Relaxed surfaces of La4CoBr5 (C2/m)

Miller indices refer to the conventional cell with roughly a = 19.4 Å, b = 4.1 Å, c = 8.8 Å, beta = 105.1°. A slab's termination, or an adsorbate's site, needn't be the most stable one. Unless it was free, the lattice is the bulk crystal's, which may come from another functional.

A (100) slab with O added as an adsorbate (10 Br, 2 Co, 8 La and 1 O atoms, net moment 0.2 μB), relaxed in RPBE with the first 14 atoms held:
21
Lattice="8.4622 0 0 4.2055 9.007 0 0 0 22.3633" pbc="T T F"
Br 4.222 4.54 6.636
Br 8.453 4.54 6.636
Br 4.237 0.201 6.66
Br 8.468 0.201 6.66
La 2.115 2.371 7.127
La 6.346 2.371 7.127
La 4.279 0.491 9.945
La 8.51 0.491 9.945
Co 2.114 2.388 9.932
Co 6.345 2.388 9.932
La 4.18 4.285 9.918
La 8.411 4.285 9.918
Br 6.332 6.891 9.932
Br 10.563 6.891 9.932
O 2.247 0.83 11.181
La 2.133 2.246 12.832
La 6.342 2.487 12.866
Br 4.18 4.63 13.104
Br 8.497 4.588 13.157
Br 8.294 0.344 13.552
Br 4.364 0.631 14.112

A (100) slab (10 Br, 2 Co and 8 La atoms), relaxed in RPBE with the first 14 atoms held:
20
Lattice="8.4622 0 0 4.2055 9.007 0 0 0 22.3633" pbc="T T F"
Br 4.222 4.54 6.636
Br 8.453 4.54 6.636
Br 4.237 0.201 6.66
Br 8.468 0.201 6.66
La 2.115 2.371 7.127
La 6.346 2.371 7.127
La 4.279 0.491 9.945
La 8.51 0.491 9.945
Co 2.114 2.388 9.932
Co 6.345 2.388 9.932
La 4.18 4.285 9.918
La 8.411 4.285 9.918
Br 6.332 6.891 9.932
Br 10.563 6.891 9.932
La 2.113 2.405 12.743
La 6.345 2.405 12.742
Br 4.237 0.234 13.226
Br 8.469 0.237 13.229
Br 4.221 4.575 13.207
Br 8.451 4.575 13.208

A (100) slab with CO added as an adsorbate (10 Br, 1 C, 2 Co, 8 La and 1 O atoms, net moment 1.9 μB), relaxed in RPBE with the first 14 atoms held:
22
Lattice="8.4622 0 0 4.2055 9.007 0 0 0 22.3633" pbc="T T F"
Br 4.222 4.54 6.636
Br 8.453 4.54 6.636
Br 4.237 0.201 6.66
Br 8.468 0.201 6.66
La 2.115 2.371 7.127
La 6.346 2.371 7.127
La 4.279 0.491 9.945
La 8.51 0.491 9.945
Co 2.114 2.388 9.932
Co 6.345 2.388 9.932
La 4.18 4.285 9.918
La 8.411 4.285 9.918
Br 6.332 6.891 9.932
Br 10.563 6.891 9.932
C 2.89 2.013 11.486
O 3.892 1.356 12.253
La 6.081 2.292 12.856
Br 4.239 4.794 13.056
Br 8.364 4.45 13.195
Br 8.418 0.342 13.329
La 2.229 2.459 13.676
Br 4.473 1.801 15.558

A (100) slab with CO added as an adsorbate (10 Br, 1 C, 2 Co, 8 La and 1 O atoms), relaxed in RPBE with the first 14 atoms held:
22
Lattice="8.4622 0 0 4.2055 9.007 0 0 0 22.3633" pbc="T T F"
Br 4.222 4.54 6.636
Br 8.453 4.54 6.636
Br 4.237 0.201 6.66
Br 8.468 0.201 6.66
La 2.115 2.371 7.127
La 6.346 2.371 7.127
La 4.279 0.491 9.945
La 8.51 0.491 9.945
Co 2.114 2.388 9.932
Co 6.345 2.388 9.932
La 4.18 4.285 9.918
La 8.411 4.285 9.918
Br 6.332 6.891 9.932
Br 10.563 6.891 9.932
C 4.368 2.389 11.33
O 4.326 3.586 12.185
La 2.435 2.192 12.924
La 6.154 2.142 13.017
Br 8.464 8.59 13.046
Br 0.069 0.135 13.092
Br 8.49 4.237 13.134
Br 4.269 2.647 15.358

A (100) slab with C added as an adsorbate (10 Br, 1 C, 2 Co and 8 La atoms), relaxed in RPBE with the first 14 atoms held:
21
Lattice="8.4622 0 0 4.2055 9.007 0 0 0 22.3633" pbc="T T F"
Br 4.222 4.54 6.636
Br 8.453 4.54 6.636
Br 4.237 0.201 6.66
Br 8.468 0.201 6.66
La 2.115 2.371 7.127
La 6.346 2.371 7.127
La 4.279 0.491 9.945
La 8.51 0.491 9.945
Co 2.114 2.388 9.932
Co 6.345 2.388 9.932
La 4.18 4.285 9.918
La 8.411 4.285 9.918
Br 6.332 6.891 9.932
Br 10.563 6.891 9.932
C 8.412 2.336 11.346
La 1.827 2.599 12.853
La 6.575 2.6 12.879
Br 4.196 4.666 13.025
Br 4.216 0.492 13.09
Br 8.433 5.085 13.228
Br 8.442 1.294 14.863

A (100) slab with C added as an adsorbate (10 Br, 1 C, 2 Co and 8 La atoms), relaxed in RPBE with the first 14 atoms held:
21
Lattice="8.4622 0 0 4.2055 9.007 0 0 0 22.3633" pbc="T T F"
Br 4.222 4.54 6.636
Br 8.453 4.54 6.636
Br 4.237 0.201 6.66
Br 8.468 0.201 6.66
La 2.115 2.371 7.127
La 6.346 2.371 7.127
La 4.279 0.491 9.945
La 8.51 0.491 9.945
Co 2.114 2.388 9.932
Co 6.345 2.388 9.932
La 4.18 4.285 9.918
La 8.411 4.285 9.918
Br 6.332 6.891 9.932
Br 10.563 6.891 9.932
C 8.472 2.395 11.34
La 1.858 2.418 12.906
La 6.627 2.423 12.913
Br 4.232 4.511 13.036
Br 4.253 0.324 13.062
Br 8.473 4.499 14.163
Br 8.474 0.427 14.285

A (100) slab (20 Br, 4 Co and 16 La atoms), relaxed in r2SCAN:
40
Lattice="8.2914 0 0 4.1272 8.7915 0 0 0 31.265" pbc="T T F"
Br 4.161 4.762 7.818
Br 8.307 4.762 7.818
Br 4.163 0.372 7.86
Br 8.308 0.372 7.86
La 2.089 2.572 8.267
La 6.235 2.572 8.267
La 4.171 0.689 11.027
La 8.317 0.689 11.027
Co 2.095 2.593 10.994
Co 6.24 2.593 10.994
La 4.156 4.504 11
La 8.302 4.504 11
Br 6.228 6.994 10.996
Br 10.374 6.994 10.996
La 2.08 2.661 13.824
La 6.225 2.661 13.824
Br 4.151 4.881 14.11
Br 8.297 4.881 14.11
Br 4.154 0.338 14.2
Br 8.299 0.338 14.2
Br 2.08 2.247 17.065
Br 6.226 2.247 17.065
Br 6.209 6.496 17.155
Br 10.355 6.496 17.155
La 4.135 8.716 17.441
La 8.281 8.716 17.441
La 2.063 1.896 20.238
La 6.208 1.896 20.238
Br 4.133 4.383 20.269
Br 8.279 4.383 20.269
La 6.205 6.873 20.265
La 10.35 6.873 20.265
Co 8.266 8.784 20.271
Co 12.412 8.784 20.271
La 4.144 0.013 22.998
La 8.29 0.013 22.998
Br 2.071 2.213 23.405
Br 6.216 2.213 23.405
Br 6.199 6.615 23.447
Br 10.345 6.615 23.447

A (001) slab (20 Br, 4 Co and 16 La atoms, net moment 0.2 μB), relaxed in r2SCAN:
40
Lattice="8.2914 0 0 -2.058 9.5977 0 0 0 32.573" pbc="T T F"
Br 2.083 8.319 8.011
Br 2.073 2.375 9.031
Br 6.212 2.395 9.03
La 0.164 9.069 10.23
La 4.008 9.086 10.222
Br 0.021 5.896 10.774
Br 4.133 5.945 10.75
La -0.002 2.613 11.248
La 4.141 2.753 11.229
Co 8.286 0.001 12.044
Co 2.082 9.596 12.048
La 6.223 6.979 12.828
La 2.075 6.86 12.933
Br 2.061 3.651 13.383
Br 6.224 3.694 13.358
La 2.101 0.515 13.882
La 6.163 0.532 13.882
Br -0.028 7.228 15.097
Br 4.18 7.245 15.091
Br -0.01 1.192 16.263
Br 4.137 1.176 16.31
Br 2.098 4.738 17.476
Br 6.181 4.721 17.482
La 6.256 1.836 18.691
La 2.026 1.854 18.691
Br 0.008 8.315 19.19
Br 4.136 8.272 19.215
La -0.006 5.106 19.64
La 4.138 4.987 19.745
Co -0.012 2.37 20.525
Co 4.133 2.367 20.529
La 6.22 9.213 21.344
La 2.071 9.353 21.325
Br 6.228 6.021 21.823
Br 2.048 6.07 21.799
La 1.906 2.897 22.343
La 6.353 2.88 22.351
Br -0.004 9.591 23.542
Br 4.148 9.571 23.543
Br -0.013 3.647 24.562

A (11-2) slab (40 Br, 8 Co and 32 La atoms), relaxed in r2SCAN with the first 40 atoms held:
80
Lattice="9.8158 0 0 -1.6999 22.7929 0 0 0 25.0874" pbc="T T F"
La 9.735 0.064 10.831
La 3.978 11.46 10.831
La 8.068 3.707 10.916
Br 8.809 6.667 10.889
La 2.31 15.104 10.916
Br 3.051 18.063 10.889
Br 6.655 0.908 10.988
Co 0.869 2.713 11.038
Br 2.898 8.412 11.038
Br 0.897 12.304 10.988
Co 4.927 14.11 11.038
Br 6.956 19.808 11.038
Br 4.899 4.519 11.088
Br -0.858 15.916 11.088
La 3.486 1.72 11.16
La 1.819 5.363 11.245
Br 6.803 10.157 11.187
La 7.544 13.116 11.16
La 5.877 16.759 11.245
Br 1.045 21.553 11.187
La 0.789 2.777 13.843
La 4.847 14.174 13.843
La 8.937 6.421 13.928
Br -0.138 9.38 13.901
La 3.179 17.817 13.928
Br 3.92 20.777 13.901
Br 7.524 3.621 13.999
Co 1.738 5.427 14.049
Br 3.767 11.125 14.049
Br 1.766 15.018 13.999
Co 5.796 16.823 14.049
Br 7.825 22.522 14.049
Br 5.769 7.233 14.099
Br 0.011 18.629 14.099
Br 3.614 1.474 14.198
La 4.356 4.433 14.171
Br 7.672 12.87 14.198
La 8.413 15.829 14.171
La 2.688 8.076 14.256
La 6.746 19.473 14.256
Br 5.574 7.581 7.329
Br -0.184 18.978 7.329
Br 0.124 9.573 7.38
Br 4.182 20.969 7.38
La 7.542 0.723 7.809
Br 7.935 3.799 7.846
La 1.784 12.12 7.809
Br 2.177 15.196 7.846
Br 3.944 1.64 8.046
Br 2.08 5.597 8.042
La 2.899 8.579 8.009
La 6.218 10.425 7.992
Br 8.002 13.037 8.046
Br 6.138 16.994 8.042
La 6.957 19.976 8.009
La 0.46 21.822 7.992
Co 3.91 11.22 8.072
Co 7.968 22.616 8.072
La 0.979 2.703 8.336
La 5.037 14.099 8.336
La 1.629 5.438 16.751
La 5.687 16.834 16.751
Br 0.527 2.543 17.045
Br 8.479 6.5 17.041
Co 2.756 8.317 17.015
Br 4.585 13.94 17.045
Br 2.721 17.896 17.041
Co 6.814 19.713 17.015
La 0.447 9.111 17.095
La 3.766 10.957 17.078
La 4.505 20.508 17.095
La 7.824 22.354 17.078
Br 4.489 4.341 17.241
Br 8.547 15.737 17.241
La 4.882 7.417 17.278
La -0.876 18.814 17.278
Br 6.541 9.964 17.707
Br 0.783 21.361 17.707
Br 6.849 0.559 17.758
Br 1.091 11.956 17.758

A (31-2) slab (40 Br, 8 Co and 32 La atoms), relaxed in r2SCAN with the first 36 atoms held:
80
Lattice="11.3305 0 0 -1.3896 20.5811 0 0 0 26.2068" pbc="T T F"
Br 1.854 7.551 10.833
Br 6.825 17.842 10.833
La 0.013 9.983 10.9
La 4.983 20.273 10.9
La 10.439 6.184 11.464
La 4.079 16.474 11.464
Br 0.868 3.469 11.659
Co 9.019 8.614 11.659
Br 5.839 13.76 11.659
Co 2.659 18.905 11.659
La 2.628 0.755 11.853
La 7.599 11.045 11.853
La 6.694 7.246 12.418
La 0.334 17.537 12.418
Br 4.852 9.678 12.484
Br 9.823 19.968 12.484
Br 8.032 4.416 12.608
Br 1.672 14.706 12.608
Br 4.264 5.394 13.598
Br 9.235 15.685 13.598
Br 7.444 0.132 13.723
Br 1.084 10.423 13.723
La 5.602 2.564 13.789
La -0.758 12.854 13.789
La 9.668 9.055 14.354
La 3.308 19.346 14.354
Co 3.278 1.195 14.548
Br 0.097 6.341 14.548
Co 8.248 11.486 14.548
Br 5.068 16.631 14.548
La 1.857 3.626 14.742
La 6.828 13.917 14.742
La 5.923 10.118 15.307
La -0.437 20.408 15.307
Br 10.442 2.259 15.373
Br 4.082 12.549 15.373
Br 2.063 4.327 7.223
Br 7.033 14.618 7.223
Br -0.553 9.643 7.839
Br 4.418 19.933 7.839
La 0.33 6.67 7.985
La 5.3 16.96 7.985
Br 1.62 0.482 8.783
La -0.06 3.064 8.823
Co 9.834 5.5 8.844
Br 6.59 10.772 8.783
La 4.911 13.354 8.823
Co 3.474 15.79 8.844
La 8.34 8.222 9.075
La 1.98 18.513 9.075
Br 8.77 1.479 9.348
Br 2.41 11.77 9.348
La 7.783 4.394 9.36
La 1.423 14.685 9.36
Br 5.701 6.67 9.562
Br -0.659 16.961 9.562
Br 5.09 2.524 10.696
Br 10.06 12.814 10.696
Br 7.206 7.286 15.51
Br 0.846 17.577 15.51
Br 6.596 3.139 16.644
Br 0.236 13.43 16.644
La 4.513 5.415 16.847
La 9.484 15.706 16.847
Br 3.526 8.331 16.858
Br 8.496 18.621 16.858
La 3.956 1.588 17.131
La 8.926 11.878 17.131
Co 2.462 4.31 17.362
La 1.025 6.746 17.384
Br 10.677 9.328 17.424
Co 7.433 14.601 17.362
La 5.996 17.037 17.384
Br 4.316 19.619 17.424
La 0.636 3.14 18.221
La 5.606 13.431 18.221
Br 1.518 0.167 18.368
Br 6.489 10.458 18.368
Br 10.233 5.483 18.984
Br 3.873 15.773 18.984

A (401) slab (30 Br, 6 Co and 24 La atoms, net moment 0.3 μB), relaxed in r2SCAN:
60
Lattice="8.2914 0 0 -2.095 22.1856 0 0 0 30.5006" pbc="T T F"
Br 0.018 5.45 7.797
Br 4.129 5.466 7.785
La 2.069 7.355 8.979
La 6.222 7.203 9.166
Br 4.176 9.449 9.563
Br -0.031 9.453 9.569
Br 2.076 2.243 9.869
La 0.166 4.419 10.809
La 3.983 4.43 10.792
Co 2.074 6.185 11.526
Br 0.001 13.592 11.454
Br 4.137 13.593 11.453
Co 6.222 6.152 11.559
La 0.05 7.92 12.358
La 4.093 7.919 12.354
La 6.215 15.424 12.706
La 2.069 15.336 12.886
Br 2.071 10.241 13.33
Br 6.216 10.191 13.3
Br 0.002 17.536 13.364
Br 4.137 17.536 13.363
Br 4.122 2.809 13.516
Br 0.023 2.795 13.574
La 6.22 5.075 14.06
La 2.068 5.081 14.233
La -0.069 12.444 14.406
La 4.206 12.445 14.406
Br -0.04 21.409 15.163
Br 4.174 21.408 15.154
Br -0.035 6.979 15.346
Br 4.179 6.978 15.337
Co 2.069 14.193 15.25
Co 6.215 14.193 15.25
La -0.067 15.942 16.095
La 4.207 15.943 16.095
La 4.166 1.12 16.267
La 0.014 1.126 16.44
Br 6.21 3.406 16.926
Br 2.111 3.392 16.985
Br 0.002 10.851 17.137
Br 4.136 10.851 17.137
Br 2.068 18.145 17.171
Br 6.214 18.196 17.201
La 2.069 13.051 17.615
La 6.215 12.963 17.795
La 0.045 20.467 18.146
La 4.088 20.467 18.142
Co 0.012 0.049 18.941
Co 4.159 0.016 18.975
Br 0.001 14.794 19.047
Br 4.137 14.794 19.047
La 2.251 1.772 19.709
La 6.068 1.782 19.692
Br 4.158 3.958 20.632
Br -0.038 18.937 20.938
Br 4.169 18.933 20.932
La 6.208 21.184 21.334
La 2.069 21.031 21.521
Br 2.105 0.736 22.715
Br 6.216 0.751 22.703

A (40-1) slab (30 Br, 6 Co and 24 La atoms, net moment 0.2 μB), relaxed in r2SCAN:
60
Lattice="8.2914 0 0 -2.021 17.617 0 0 0 32.6601" pbc="T T F"
Br 0.003 2.814 7.853
Br 4.175 2.807 7.854
La 6.237 1.119 9.31
Br 6.239 6.28 9.405
La 2.085 1.284 9.463
Br 2.11 16.747 10.187
Br 6.313 16.747 10.203
La -0.135 4.285 10.685
La 4.324 4.283 10.684
Co 6.23 2.645 11.66
Co 2.084 2.679 11.695
Br 2.113 12.703 12.481
Br 6.274 12.71 12.483
La -0.033 1.061 12.733
La 4.196 1.057 12.716
Br 0.024 6.27 13.109
Br 4.17 6.26 13.118
Br 0.056 16.473 13.916
Br 4.2 16.462 13.895
La 2.087 4.184 13.988
La 4.195 11.111 14.039
La 6.252 4.235 14.113
La 0.046 11.189 14.145
Br 2.112 9.157 15.07
Br 6.272 9.156 15.077
La 2.172 14.332 15.202
La 6.222 14.333 15.205
Br 0.032 2.43 15.619
Br 4.158 2.409 15.577
Co 0.048 12.781 16.33
Co 4.194 12.781 16.33
Br 2.086 5.514 17.041
Br 6.251 5.536 17.083
La 2.166 11.229 17.455
La 6.216 11.23 17.458
Br 2.116 16.405 17.583
Br 6.275 16.405 17.591
La 4.157 3.709 18.547
La 0.051 14.373 18.515
La 4.193 14.451 18.621
La 0.031 3.761 18.672
Br 0.04 9.089 18.744
Br 4.187 9.099 18.765
Br 6.239 1.685 19.542
Br 2.093 1.675 19.551
La 2.15 6.884 19.927
La 6.213 6.888 19.944
Br 2.114 12.852 20.177
Br 6.275 12.858 20.179
Co 0.033 5.265 20.965
Co 4.178 5.3 21
La 2.252 3.66 21.975
La 6.085 3.662 21.976
Br 2.074 8.815 22.457
Br 6.277 8.815 22.473
La 0.032 6.66 23.197
Br 4.17 1.665 23.255
La 4.172 6.826 23.35
Br 2.115 5.131 24.808
Br 6.233 5.138 24.806

A (11-1) slab (20 Br, 4 Co and 16 La atoms, net moment 0.3 μB), relaxed in r2SCAN with the first 14 atoms held:
40
Lattice="9.7279 0 0 -3.2176 9.2735 0 0 0 30.1488" pbc="T T F"
Br 5.036 3.558 12.404
La 5.341 0.403 12.828
Br 1.776 6.565 12.92
Br 2.202 0.456 13.632
Br -0.59 3.621 14.344
La 8.791 0.51 14.436
Br 5.878 6.628 14.86
La 6.245 3.402 15.289
Co 6.179 0.609 15.499
La 2.894 7.089 15.71
Br 3.261 3.862 16.138
La 3.566 0.707 16.562
Br 0.001 6.869 16.654
Br 0.427 0.761 17.366
La 0.096 1.889 7.472
La 6.409 6.838 8.091
Co 6.254 9.088 8.15
Br 7.099 3.213 8.424
Br 3.594 6.236 9.127
La 6.848 0.101 9.255
Br 3.844 0.222 9.965
Br 1.037 3.221 10.111
La 0.812 0.204 10.831
Br -2.148 6.343 10.932
La 8.041 3.149 11.491
Co 7.927 0.363 11.737
La 4.646 6.781 11.996
Br 7.194 3.975 18.108
La 6.846 0.826 18.243
Br 3.957 6.966 18.627
La 4.372 3.782 19.247
Co 4.322 0.93 19.373
La 0.956 7.308 19.627
Br 1.43 4.093 19.843
La 1.813 1.032 20.048
Br -1.816 7.399 20.587
Br 8.427 1.177 21.021
La 5.552 1.047 21.81
Br 4.999 3.941 22.154
Br 2.028 7.45 22.421

A (20-1) slab (20 Br, 4 Co and 16 La atoms, net moment 0.2 μB), relaxed in r2SCAN:
40
Lattice="8.2914 0 0 2.1062 11.1331 0 0 0 30.2377" pbc="T T F"
Br 4.151 2.229 7.847
Br 4.192 9.547 7.958
Br 8.31 9.547 7.955
La 2.235 0.976 9.852
La 6.066 0.976 9.854
La 6.252 8.643 9.993
La 2.103 8.861 10.061
Br 2.079 3.81 11.2
Br 6.231 3.827 11.184
Co 6.247 11.065 11.44
Co 2.102 11.108 11.462
Br 4.147 7.276 11.686
Br 8.35 7.282 11.694
La 8.289 2.328 12.885
La 4.165 2.43 12.968
La 4.226 10.102 13.079
La 8.266 10.113 13.091
Br 2.073 1.405 15.083
Br 6.232 1.44 15.114
Br 8.292 4.793 15.123
Br 6.242 8.65 15.132
Br 2.098 8.716 15.106
Br 4.161 4.827 15.155
La 8.366 7.253 17.147
La 4.114 7.263 17.158
La 2.069 3.802 17.269
La 6.236 3.904 17.353
Br 8.281 10.083 18.544
Br 4.192 10.09 18.552
Co 2.092 6.3 18.798
Co 6.238 6.258 18.776
Br 4.155 2.422 19.038
Br 8.294 2.406 19.054
La 6.237 8.505 20.176
La 2.088 8.722 20.244
La 3.999 5.257 20.386
La 8.459 5.256 20.384
Br 4.148 7.818 22.28
Br 8.321 7.818 22.282
Br 2.082 4.003 22.391

A (310) slab (40 Br, 8 Co and 32 La atoms), relaxed in r2SCAN:
80
Lattice="11.4442 0 0 3.9522 17.1332 0 0 0 32.8352" pbc="T T F"
Br 2.253 0.785 7.499
Br 4.229 9.351 7.499
La 2.626 8.154 9.728
La 4.602 16.72 9.728
La 3.935 1.123 9.934
La 5.911 9.689 9.934
Br 10.713 2.067 10.918
Br 12.689 10.633 10.918
Br 6.629 0.319 11.076
Br 11.855 6.548 11.14
Br 8.605 8.886 11.076
Br 13.831 15.115 11.14
Br 3.321 3.69 11.347
Br 5.298 12.257 11.347
Co 4.493 8.18 11.387
Co 6.469 16.747 11.387
La 6.515 7.459 12.819
La 8.491 16.026 12.819
La 9.268 0.368 13.034
La 11.244 8.935 13.034
La 1.538 1.678 13.069
La 2.859 6.397 13.063
La 3.514 10.244 13.069
La 4.835 14.963 13.063
Br 8.286 2.903 14.438
Br 10.262 11.469 14.438
Br 9.285 7.098 14.608
Br 11.261 15.665 14.608
Br 4.241 1.304 14.743
Co 1.98 8.537 14.682
Br 6.217 9.87 14.743
Co 3.956 17.104 14.682
Br 1.107 4.308 14.822
Br 5.247 5.581 14.846
Br 3.083 12.874 14.822
Br 7.223 14.148 14.846
La 4.185 8.082 16.339
La 6.161 16.648 16.339
La 10.679 2.103 16.368
La 12.655 10.67 16.368
La 6.977 1.015 16.496
La 11.927 6.993 16.467
La 8.953 9.581 16.496
La 13.903 15.56 16.467
Br 5.915 3.515 17.99
Br 10.055 4.789 18.013
Br 7.892 12.082 17.99
Br 12.031 13.355 18.013
Br 6.921 7.793 18.092
Br 8.897 16.359 18.092
Co 9.182 0.559 18.154
Br 1.877 1.998 18.228
Co 11.158 9.126 18.154
Br 3.853 10.565 18.228
Br 2.876 6.194 18.397
Br 4.852 14.76 18.397
La 11.362 0.162 19.801
La 8.303 2.7 19.772
La 9.624 7.419 19.766
La 13.338 8.728 19.801
La 10.28 11.266 19.772
La 11.6 15.985 19.766
La 4.647 1.637 20.016
La 6.623 10.204 20.016
Co 6.669 0.916 21.448
Co 8.645 9.483 21.448
Br 7.841 5.406 21.488
Br 9.817 13.973 21.488
Br 10.752 2.548 21.695
Br 12.728 11.115 21.695
Br 2.557 0.211 21.759
Br 4.533 8.777 21.759
Br 11.894 7.03 21.917
Br 13.87 15.596 21.917
La 7.227 7.974 22.901
La 9.203 16.54 22.901
La 8.536 0.943 23.107
La 10.512 9.509 23.107
Br 8.909 8.312 25.336
Br 10.885 16.878 25.336

A (110) slab (30 Br, 6 Co and 24 La atoms), relaxed in r2SCAN:
60
Lattice="11.3305 0 0 1.693 14.7065 0 0 0 29.1211" pbc="T T F"
Br 8.67 7.176 7.103
Br 3.851 14.529 7.103
La 6.943 5.383 8.744
La 2.125 12.736 8.744
Br 4.252 3.877 8.768
Br 10.764 11.231 8.768
La 1.73 1.347 9.627
La 8.241 8.7 9.627
Br 8.794 3.746 10.466
Co 6.373 7.116 10.489
Br 3.975 11.1 10.466
Co 12.885 14.47 10.489
La 4.168 5.914 11.03
La 10.68 13.267 11.03
Br 3.894 0.254 11.495
Br 10.406 7.607 11.495
Br 1.538 3.739 11.666
Br 8.05 11.092 11.666
La 10.473 1.795 12.382
La 5.654 9.148 12.382
La 7.964 5.963 12.614
La 3.145 13.316 12.614
Br 5.43 4.07 13.18
Br 11.942 11.423 13.18
Br 7.92 0.309 13.291
Br 3.102 7.663 13.291
La 2.89 1.936 13.868
La 9.402 9.289 13.868
Co 0.771 0.495 14.561
Br 9.692 4.171 14.561
Co 7.282 7.848 14.561
Br 4.873 11.524 14.561
La 5.163 6.406 15.253
La 11.674 13.76 15.253
Br 4.951 0.68 15.83
Br 11.463 8.033 15.83
Br 2.623 4.272 15.941
Br 9.135 11.626 15.941
La 11.42 2.38 16.507
La 6.601 9.733 16.507
La 8.911 6.548 16.739
La 4.092 13.901 16.739
Br 6.515 4.604 17.455
Br 1.696 11.957 17.455
Br 8.978 0.736 17.626
Br 4.159 8.089 17.626
La 3.885 2.429 18.091
La 10.396 9.782 18.091
Co 1.68 1.226 18.632
Co 8.192 8.579 18.632
Br 10.59 4.596 18.655
Br 5.771 11.949 18.655
La 6.323 6.996 19.494
La 12.835 14.349 19.494
La 1.11 2.96 20.377
Br 3.801 4.465 20.353
La 7.621 10.313 20.377
Br 10.313 11.818 20.353
Br 10.714 1.167 22.018
Br 5.895 8.52 22.018

A (110) slab (50 Br, 10 Co and 40 La atoms), relaxed in r2SCAN:
100
Lattice="11.3305 0 0 1.693 14.7065 0 0 0 37.2077" pbc="T T F"
Br 8.701 7.143 7.138
Br 3.882 14.496 7.138
Br 4.241 3.874 8.764
La 6.936 5.365 8.755
Br 10.753 11.228 8.764
La 2.117 12.718 8.755
La 1.737 1.329 9.647
La 8.249 8.682 9.647
Br 8.77 3.713 10.479
Co 6.374 7.098 10.491
Br 3.951 11.066 10.479
Co 12.886 14.451 10.491
La 4.133 5.937 11.005
La 10.645 13.29 11.005
Br 3.873 0.206 11.521
Br 10.385 7.56 11.521
Br 1.534 3.747 11.651
Br 8.045 11.1 11.651
La 10.484 1.796 12.414
La 5.666 9.149 12.414
La 7.912 5.931 12.604
La 3.093 13.284 12.604
Br 5.362 4.053 13.134
Br 11.874 11.406 13.134
Br 7.824 0.399 13.176
Br 3.005 7.752 13.176
La 2.884 1.94 13.866
La 9.396 9.294 13.866
Co 0.693 0.492 14.532
Co 7.204 7.845 14.532
Br 9.641 4.114 14.569
Br 4.822 11.467 14.569
La 4.981 6.416 15.168
La 11.493 13.769 15.168
Br 4.852 0.575 15.78
Br 2.47 4.325 15.843
Br 11.364 7.928 15.78
Br 8.982 11.678 15.843
La 11.398 2.323 16.565
La 8.714 6.5 16.626
La 6.579 9.676 16.565
La 3.895 13.854 16.626
Br 8.69 0.943 17.301
Br 6.298 4.508 17.269
Br 3.871 8.297 17.301
Br 1.479 11.861 17.269
La 3.839 2.456 17.961
La 10.35 9.81 17.961
Co 1.541 0.989 18.604
Br 10.462 4.666 18.604
Co 8.053 8.342 18.604
Br 5.644 12.019 18.604
La 5.756 6.875 19.247
La 12.267 14.228 19.247
Br 5.723 1.035 19.907
Br 3.296 4.824 19.939
Br 12.235 8.388 19.907
Br 9.808 12.177 19.939
La 0.88 2.831 20.582
La 9.527 7.009 20.642
La 7.392 10.185 20.582
La 4.708 14.362 20.642
Br 9.561 1.404 21.428
Br 7.124 5.006 21.364
Br 4.742 8.757 21.428
Br 2.306 12.36 21.364
La 4.614 2.915 22.04
La 11.125 10.269 22.04
Br 11.284 5.218 22.639
Br 6.465 12.571 22.639
Co 2.39 1.487 22.676
Co 8.902 8.84 22.676
La 0.198 0.038 23.342
La 6.71 7.391 23.342
Br 6.59 1.58 24.032
Br 1.771 8.933 24.032
Br 4.232 5.279 24.074
Br 10.744 12.632 24.074
La 1.682 3.401 24.604
La 8.194 10.754 24.604
La 3.929 0.183 24.793
La 10.44 7.536 24.793
Br 8.061 5.585 25.556
Br 3.242 12.938 25.556
Br 10.54 1.772 25.687
Br 5.721 9.125 25.687
La 5.461 3.395 26.203
La 11.973 10.748 26.203
Co 3.22 2.234 26.717
Br 0.824 5.619 26.728
Co 9.732 9.587 26.717
Br 7.336 12.972 26.728
La 1.345 0.65 27.56
La 7.857 8.003 27.56
Br 5.353 5.457 28.444
Br 11.865 12.811 28.444
La 2.659 3.967 28.453
La 9.171 11.32 28.453
Br 0.893 2.189 30.07
Br 7.405 9.542 30.07

A (60-1) slab (40 Br, 8 Co and 32 La atoms), relaxed in r2SCAN with the first 54 atoms held:
80
Lattice="8.2914 0 0 2.1432 25.5216 0 0 0 32.771" pbc="T T F"
La 4.199 17.187 12.207
La 8.345 17.187 12.207
La 2.148 24.689 12.31
La 6.293 24.689 12.31
Br 2.126 15.011 12.735
Br 6.272 15.011 12.735
Br 4.222 22.362 13.202
Br 8.367 22.362 13.202
Br 4.174 4.19 13.668
Br 8.32 4.19 13.668
La 2.15 20.034 14.093
La 6.296 20.034 14.093
La 2.101 2.015 14.196
La 6.247 2.015 14.196
Br 2.111 11.012 14.188
Br 6.257 11.012 14.188
Co 4.212 18.264 14.794
Co 8.358 18.264 14.794
La 4.181 8.992 15.391
La 8.326 8.992 15.391
Br 2.168 25.517 15.399
Br 6.313 25.517 15.399
La 2.129 16.494 15.494
La 6.275 16.494 15.494
Br 2.108 6.817 15.919
Br 6.253 6.817 15.919
Br 4.203 14.167 16.386
Br 8.349 14.167 16.386
Br 2.153 21.517 16.852
Br 6.299 21.517 16.852
La 2.131 11.84 17.277
La 6.277 11.84 17.277
Br 2.093 2.817 17.372
Br 6.239 2.817 17.372
La 4.226 19.342 17.38
La 8.371 19.342 17.38
Co 4.194 10.07 17.977
Co 8.34 10.07 17.977
La 4.162 0.797 18.575
La 8.308 0.797 18.575
Br 2.149 17.322 18.583
Br 6.295 17.322 18.583
La 2.111 8.3 18.678
La 6.256 8.3 18.678
Br 4.232 24.143 19.103
Br 8.378 24.143 19.103
Br 4.185 5.972 19.569
Br 8.33 5.972 19.569
Br 2.134 13.322 20.036
Br 6.28 13.322 20.036
La 2.113 3.645 20.461
La 6.259 3.645 20.461
La 4.207 11.147 20.564
La 8.353 11.147 20.564
Br 4.157 1.824 7.847
Br 8.303 1.824 7.847
La 2.083 0.003 9.099
La 6.229 0.003 9.099
Br 2.153 23.311 9.482
Br 6.299 23.311 9.482
Br 2.089 4.94 10.03
Br 6.235 4.94 10.03
La 4.162 2.926 10.845
La 8.308 2.926 10.845
Br 2.128 19.077 11.027
Br 6.274 19.077 11.027
Co 2.084 0.952 11.604
Co 6.229 0.952 11.604
Co 4.167 1.875 21.202
Co 8.313 1.875 21.202
La 2.055 0.263 21.827
La 6.201 0.263 21.827
Br 2.132 9.264 21.752
Br 6.278 9.264 21.752
Br 2.083 5.139 23.295
Br 6.229 5.139 23.295
La 4.152 2.949 23.727
La 8.298 2.949 23.727
Br 2.075 1.026 24.929
Br 6.22 1.026 24.929
